Relaxed structures: amorphous Si61Al39 oxynitride with 50% N

A learned potential made each cell by melting and quenching, and DFT then relaxed it at 0 K.

A cell of the glass, with its volume free (Al16N30O29Si25), relaxed in r2SCAN+rVV10:
100
Lattice="10.4844 0 0 0 10.4844 0 0 0 10.4844" pbc="T T T"
O 2.344 7.835 0.075
Al 5.095 0.102 0.424
Al 6.286 6.056 0.548
O 4.647 6.862 0.583
N 1.407 2.848 0.684
N 4.028 3.5 0.718
O 7.955 6.564 0.728
Si 0.581 1.33 0.8
N 1.458 10.318 0.796
Si 5.647 3.006 0.874
O 8.845 9.124 1.028
O 6.231 9.632 1.306
N 6.515 4.389 1.36
Al 3.007 6.848 1.387
Si 2.626 3.712 1.648
O 3.913 0.354 1.727
Si 8.828 7.438 1.685
N 2.198 5.307 2.034
O 5.795 1.963 2.127
N 10.366 7.01 2.072
Si 7.539 9.506 2.157
O 10.471 1.367 2.296
Al 2.466 10.033 2.312
O 7.841 8.069 2.832
N 2.379 8.2 2.864
N 8.068 0.293 3.039
Al 4.232 1.485 3.112
O 2.948 2.88 3.084
Si 6.838 4.328 3.063
Al 0.62 5.506 3.075
Si 0.605 7.998 3.289
Si 9.695 0.48 3.394
O 0.027 9.52 3.415
Al 6.932 1.614 3.494
O 4.738 7.046 3.504
N 7.953 3.164 3.591
O 7.123 5.819 3.665
O 2.673 0.587 3.849
O 5.41 3.954 3.884
N 0.32 3.959 4.026
Si 3.455 7.793 4.177
N 5.433 1.116 4.427
Si 6.058 6.724 4.498
N 0.527 6.828 4.493
Al 1.926 3.243 4.555
Si 9.352 3.193 4.595
N 9.788 1.451 4.784
O 3.914 9.178 4.886
O 6.515 8.136 5.046
Si 2.892 10.349 5.329
Si 5.049 4.064 5.473
N 2.946 6.946 5.582
O 3.448 3.559 5.679
N 5.352 5.739 5.815
N 1.339 10.054 5.864
Si 0.342 0.967 6.01
Si 1.286 6.765 5.967
Si 5.501 1.14 6.072
O 1.434 2.265 6.051
N 8.833 3.769 6.165
N 5.897 2.879 6.479
N 3.764 0.712 6.632
Si 4.259 6.76 6.706
Al 6.542 8.804 6.654
O 1.25 5.231 6.812
N 6.446 0.13 6.997
Si 7.44 3.399 7.103
Al 2.836 2.438 7.151
N 0.658 7.631 7.267
O 4.997 8.112 7.278
Al 9.934 4.566 7.42
O 7.64 7.656 7.373
N 10.141 0.563 7.501
Al 0.639 9.437 7.476
O 7.078 4.762 7.908
O 7.936 2.164 8.23
Si 2.363 5.349 8.188
Si 7.579 6.314 8.241
N 3.621 6.385 8.219
Si 3.592 10.393 8.341
N 2.726 3.741 8.519
N 9.225 5.956 8.513
Si 9.608 1.753 8.592
N 10.346 3.229 8.558
O 2.121 9.59 8.567
Al 6.763 0.799 8.677
Si 10.472 7.035 8.697
O 3.05 1.385 8.828
O 1.156 5.709 9.316
O 6.325 6.648 9.313
Al 4.714 7.631 9.262
O 7.784 10.015 9.319
N 4.611 9.592 9.417
N 10.404 8.663 9.479
Al 3.864 2.705 9.624
Al 1.094 3.786 9.67
N 5.618 1.812 9.972
Si 9.186 9.826 10.037
N 9.802 0.968 10.138
Si 1.519 9.113 10.121

A cell of the glass, with its volume free (Al16N30O31Si26), relaxed in r2SCAN+rVV10:
103
Lattice="10.5171 0 0 0 10.5171 0 0 0 10.5171" pbc="T T T"
N 2.682 2.612 0.023
N 5.198 2.365 0.139
Al 1 3.879 0.11
O 9.536 4.249 0.462
N 8.142 8.361 0.456
Al 6.289 9.184 0.548
Si 9.652 9.367 0.493
O 9.016 0.372 0.569
Si 3.937 2.397 1.302
N 7.741 2.378 1.321
Si 3.776 7.171 1.309
O 4.94 8.376 1.401
N 6.488 0.03 1.788
Si 8.973 3.395 1.799
O 1.39 4.58 1.792
Si 7.972 0.796 1.919
N 10.194 8.77 1.986
O 4.253 3.722 2.141
Si 8.667 7.818 2.082
O 3.978 1.062 2.206
N 2.308 7.467 2.159
O 10.245 2.536 2.262
O 4.804 6.344 2.483
O 9.301 6.416 2.499
Si 5.318 0.437 2.932
Si 1.214 8.592 2.86
O 8.36 4.204 3.041
O 7.349 8.054 2.959
Al 0.872 3.491 3.115
O 8.758 0.396 3.24
Si 4.489 4.903 3.222
Al 1.641 5.951 3.19
Al 5.64 7.884 3.317
N 1.825 10.027 3.509
O 4.855 9.538 3.715
Si 9.122 5.418 3.792
N 2.053 2.507 4.092
N 5.874 4.471 4.127
N 3.061 5.087 4.082
N 5.758 1.448 4.24
N 0.203 4.941 4.164
O 0.959 7.555 4.247
Si 1.601 0.907 4.49
Al 3.287 9.552 4.556
Al 9.222 10.304 4.835
Si 5.823 3.023 4.993
N 5.585 7.074 5.012
Si 2.758 3.741 5.081
N 8.189 5.95 5.119
Si 6.509 5.691 5.203
N 0.138 0.857 5.336
O 3.203 8.097 5.386
O 9.552 8.557 5.357
O 3.002 0.53 5.479
Si 6.628 0.93 5.677
O 7.701 10.306 5.672
Si 0.572 7.985 5.886
N 7.096 2.544 6.033
N 4.246 3.225 5.989
Al 0.255 4.756 6.031
Si 4.363 7.364 6.208
O 1.846 4.158 6.32
Al 8.667 7.291 6.332
O 9.932 3.234 6.444
Al 3.779 1.465 6.74
O 6.145 5.052 6.697
O 5.465 0.619 6.829
Si 0.158 1.767 6.757
N 10.482 6.5 6.817
N 1.152 9.104 6.926
Si 4.592 4.677 7.122
N 3.713 6.114 7.18
O 5.058 8.42 7.247
Al 8.264 2.859 7.408
O 1.617 1.737 7.564
O 9.431 1.302 7.762
N 7.855 8.064 7.788
O 8.731 4.224 8.373
Si 6.224 8.33 8.352
O 4.095 1.543 8.49
Al 5.901 0.795 8.64
Si 0.349 6.207 8.601
Si 1.099 9.049 8.563
N 4.515 4.256 8.749
Al 2.864 5.973 8.933
O 1.504 7.432 8.964
N 7.352 1.989 9.081
N 1.297 4.931 9.125
Si 8.705 7.936 9.265
N 6.114 9.7 9.348
Al 1.675 1.4 9.364
O 6.152 7.049 9.355
N 10.032 9.109 9.386
O 1.87 10.19 9.437
Al 9.129 1.4 9.526
Si 4.064 2.855 9.489
N 9.4 6.416 9.5
Si 8.54 4.954 9.78
O 0.177 2.164 9.948
Al 5.446 5.569 9.882
N 6.971 4.616 10.396
Si 6.799 2.889 10.491
N 3.818 6.215 10.48

A cell of the glass, with its volume free (Al17N31O31Si26), relaxed in r2SCAN+rVV10:
105
Lattice="10.6698 0 0 0 10.6698 0 0 0 10.6698" pbc="T T T"
N 9.669 5.684 0.114
Si 10.351 7.197 0.347
Si 4.802 9.379 0.333
Si 8.157 5.102 0.514
N 5.286 7.858 0.774
N 4.789 5.409 0.917
O 3.296 9.623 0.909
N 5.605 2.697 1.099
N 7.995 1.425 1.248
O 5.742 10.408 1.211
O 0.393 3.546 1.254
N 2.976 3.794 1.332
O 7.428 6.452 1.291
N 9.681 8.404 1.337
Si 1.77 2.673 1.403
Si 0.129 9.743 1.425
Si 10.451 4.973 1.541
O 0.764 6.49 1.476
Si 6.319 1.292 1.598
O 8.766 4.224 1.745
Si 4.604 6.74 1.908
Al 4.629 3.823 2.099
Si 2.939 8.92 2.336
O 3.175 7.318 2.362
Al 8.487 2.715 2.634
N 1.317 8.996 2.621
N 10.072 10.645 2.744
Si 7.019 6.932 2.838
N 1.865 1.89 2.913
O 7.166 8.646 2.949
Al 8.913 9.139 2.903
N 6.048 0.997 3.229
O 10.584 5.325 3.224
Al 0.543 7.163 3.243
N 5.527 6.402 3.332
Al 5.824 9.886 3.257
O 3.983 9.579 3.47
O 7.155 3.372 3.607
Al 0.267 1.413 3.708
O 8.179 6.368 3.789
N 9.823 2.788 3.888
N 4.617 3.444 3.959
Al 0.489 9.684 4.118
Si 6.046 2.349 4.218
Al 2.886 2.638 4.268
N 9.915 8.336 4.333
Si 10.458 4.194 4.464
O 1.478 6.933 4.688
Al 5.162 5.125 4.864
O 5.773 9.954 5.103
N 1.41 4.075 5.215
Al 4.011 10.323 5.172
N 0.738 0.377 5.255
O 3.369 1.315 5.368
O 3.691 5.807 5.369
Si 8.224 5.975 5.359
O 8.261 9.979 5.447
O 9.537 5.058 5.547
Si 2.139 5.801 5.583
N 6.613 1.81 5.766
Si 9.252 8.708 5.899
Si 6.936 0.14 5.996
N 6.763 5.407 6.005
O 8.232 7.406 6.284
Al 6.783 3.495 6.644
O 5.068 3.811 6.709
Si 0.024 0.209 6.786
N 3.407 9.858 6.769
O 9.494 1.322 6.886
Si 1.294 3.982 7.018
Al 2.736 0.902 7.111
N 1.673 5.63 7.24
N 10.254 9.237 7.183
Al 6.498 6.859 7.307
O 4.876 7.571 7.332
O 2.433 2.85 7.38
N 6.687 10.329 7.615
O 8.083 3.386 7.747
O 10.668 3.488 7.8
Al 4.072 3.192 7.922
Si 3.94 8.77 7.872
Si 9.381 2.51 8
O 4.3 1.392 8.053
N 1.145 0.471 8.157
Si 5.626 0.63 8.6
O 2.528 8.257 8.622
Al 1.783 6.61 8.778
Al 0.754 9.227 8.802
N 6.974 7.489 8.994
Si 6.903 9.182 8.952
N 5.048 9.695 9.311
N 6.586 1.736 9.5
N 9.568 1.689 9.523
N 4.453 3.802 9.523
O 0.395 7.562 9.561
Si 0.538 1.009 9.76
O 2.457 5.636 9.978
O 7.845 10.082 9.962
N 6.971 4.674 10.133
Si 8.109 1.068 10.249
Si 5.946 3.28 10.205
Al 6.174 6.488 10.476
N 0.458 10.145 10.485
O 1.62 1.861 10.621
Si 3.522 4.668 10.662

A cell of the glass, with its volume free (Al16N30O31Si26), relaxed in r2SCAN+rVV10:
103
Lattice="10.5172 0 0 0 10.5172 0 0 0 10.5172" pbc="T T T"
Si 1.15 3.609 0.105
N 10.388 7.854 0.149
Al 1.49 6.794 0.162
Si 8.841 4.796 0.371
N 4.18 0.523 0.783
N 1.294 5.131 0.8
N 7.368 4.022 0.866
O 1.852 2.441 1.03
O 4.751 3.178 1.015
O 3.015 7.338 1.013
Si 6.843 9.296 0.953
O 7.62 7.832 1.143
N 5.27 8.533 1.202
N 10.41 10.501 1.16
Si 8.95 0.905 1.322
Si 4.446 4.722 1.364
Al 3.493 2.044 1.544
O 9.273 5.733 1.608
Al 9.31 7.439 1.679
N 7.562 0.007 1.849
Si 4.214 9.81 1.863
Al 6.184 7.171 2.294
O 9.266 2.089 2.39
Si 1.483 5.066 2.447
Si 7.006 3.896 2.516
N 2.67 9.385 2.513
Al 1.13 10.386 2.483
N 3.209 4.812 2.567
N 5.708 5.263 2.602
Si 2.8 7.687 2.666
N 1.391 6.738 2.917
O 6.494 2.443 2.993
O 0.47 4.046 3.225
O 3.446 1.781 3.3
O 5.059 10.308 3.28
Al 6.785 0.755 3.383
N 9.518 8.106 3.387
Si 9.584 3.238 3.542
O 8.273 4.242 3.502
N 4.157 7.215 3.707
Si 4.269 5.399 3.769
N 6.728 8.041 3.778
O 0.374 0.344 3.897
Si 0.374 7.389 4.099
Si 4.182 0.835 4.367
Si 8.233 8.485 4.476
N 8.101 10.369 4.726
Si 5.403 7.912 4.81
O 1.334 8.413 4.845
Si 9.732 0.704 4.997
N 9.628 2.431 5.04
O 5.636 1.181 5.114
O 10.452 6.146 5.054
N 4.154 4.553 5.191
O 3.152 0.133 5.368
Al 1.654 9.813 5.764
O 5.567 6.674 5.873
Al 6.693 0.068 6.024
N 8.313 7.557 5.965
N 5.63 9.047 6.144
N 0.04 0.017 6.321
O 1.469 3.812 6.309
Si 2.83 4.667 6.337
O 2.369 6.277 6.373
Si 9.619 6.532 6.373
Al 10.316 3.326 6.518
Al 5.272 5.104 6.613
O 9.198 4.909 6.911
Al 6.763 7.47 7.153
N 2.444 8.817 7.355
Al 4.362 8.859 7.439
O 6.762 5.611 7.537
O 7.431 0.237 7.576
Si 1.781 7.174 7.594
N 3.93 4.586 7.673
N 0.075 7.133 7.652
Si 0.007 0.657 7.852
N 9.93 2.201 7.95
Si 8.058 4.874 8.213
O 1.606 0.785 8.296
O 5.123 7.725 8.549
O 7.916 8.212 8.503
Si 2.449 10 8.632
O 4.084 10.223 8.618
Si 8.017 9.843 8.731
N 7.645 3.383 8.754
N 9.739 10.022 8.984
Si 3.263 4.975 9.141
N 2.501 6.619 9.099
Al 9.453 7.334 9.09
O 5.438 2.1 9.224
Si 9.03 2.584 9.319
O 2.162 3.778 9.336
N 8.648 5.787 9.488
Al 5.13 0.575 9.785
O 6.751 9.94 9.904
O 1.795 9.435 9.995
Al 6.268 3.312 10.079
Al 4.268 7.253 10.1
O 8.495 1.385 10.327
N 4.521 5.399 10.33
N 9.976 3.533 10.387
Si 0.172 9.523 10.351

A cell of the glass, with its volume free (Al16N30O29Si25), relaxed in r2SCAN+rVV10:
100
Lattice="10.4721 0 0 0 10.4721 0 0 0 10.4721" pbc="T T T"
O 7.777 0.252 0.486
Al 3.644 1.252 0.494
O 6.462 3.804 0.452
Al 2.441 4.079 0.538
O 2.128 0.379 0.66
O 3.448 8.671 0.818
O 8.718 2.654 0.891
Si 0.72 10.189 0.902
N 4.006 4.878 0.978
Si 7.94 4.136 1.103
Si 7.266 9.251 1.145
O 10.197 6.445 1.312
Si 5.039 8.506 1.295
O 10.157 0.749 1.639
Si 8.616 1.191 1.563
N 8.472 8.496 1.86
O 1.86 3.147 2.042
Si 9.901 7.818 2.088
N 0.83 8.919 2.093
Al 2.567 8.068 2.293
N 5.962 9.588 2.277
N 3.986 1.421 2.393
Si 4.007 5.768 2.372
O 2.368 6.298 2.518
N 4.777 7.312 2.465
O 7.582 1.241 2.802
N 8.062 4.521 2.767
Si 2.788 2.247 3.137
Al 0.5 3.217 3.205
Al 5.503 0.681 3.313
O 0.202 4.893 3.423
Si 9.155 5.534 3.638
N 10.244 7.337 3.744
O 9.568 2.373 3.769
O 4.327 5.055 3.79
Al 5.796 8.259 3.839
Al 7.739 2.707 3.888
Si 0.726 8.973 3.9
Al 1.327 6.236 3.998
O 5.935 2.311 4.126
N 2.342 8.486 4.09
N 1.747 2.462 4.462
O 6.964 7.178 4.525
N 5.012 9.812 4.705
N 0.171 10.217 4.808
Al 10.403 1.602 5.2
Si 3.601 8.854 5.204
N 8.861 5.573 5.295
Si 3.882 5.677 5.3
O 4.311 7.312 5.296
N 2.185 5.508 5.385
Al 5.72 3.177 5.657
Si 8.063 7.068 5.708
N 7.654 3.022 5.877
O 10.381 3.413 5.984
Al 1.644 3.869 5.972
N 8.42 8.758 5.964
Si 9.764 9.808 6.234
Si 8.926 4.196 6.34
N 4.73 4.632 6.302
Al 4.835 0.31 6.475
N 9.268 0.951 6.53
N 3.184 9.793 6.511
N 4.76 2.099 6.795
Si 7.788 1.594 7.035
N 6.631 0.238 7.188
O 7.801 6.759 7.271
Si 7.338 9.114 7.286
Si 4.075 3.508 7.442
N 0.362 9.161 7.464
N 2.372 3.48 7.601
O 5.924 8.341 7.694
Si 1.97 9.819 7.686
N 8.89 4.531 7.951
O 1.928 0.882 8.181
Si 1.708 2.376 8.724
Si 8.307 5.969 8.682
N 8.262 9.344 8.693
N 7.639 2.093 8.753
O 4.887 3.844 8.897
Si 9.828 8.692 8.859
O 2.697 9.045 8.905
Si 5.859 7.518 9.118
Al 7.132 0.29 9.224
O 0.184 2.458 9.185
N 9.729 6.964 9.158
Al 9.138 3.266 9.263
N 4.317 6.852 9.427
N 6.776 6.141 9.462
Al 6.043 2.677 9.57
Si 3.026 7.801 9.802
O 5.245 1.173 10.084
O 2.755 2.588 10.062
Al 5.208 5.237 10.056
O 0.043 9.494 10.11
O 1.047 4.773 10.272
Si 0.327 6.213 10.279
O 1.664 7.184 10.339
O 8.829 4.77 10.371
N 6.106 8.671 10.437
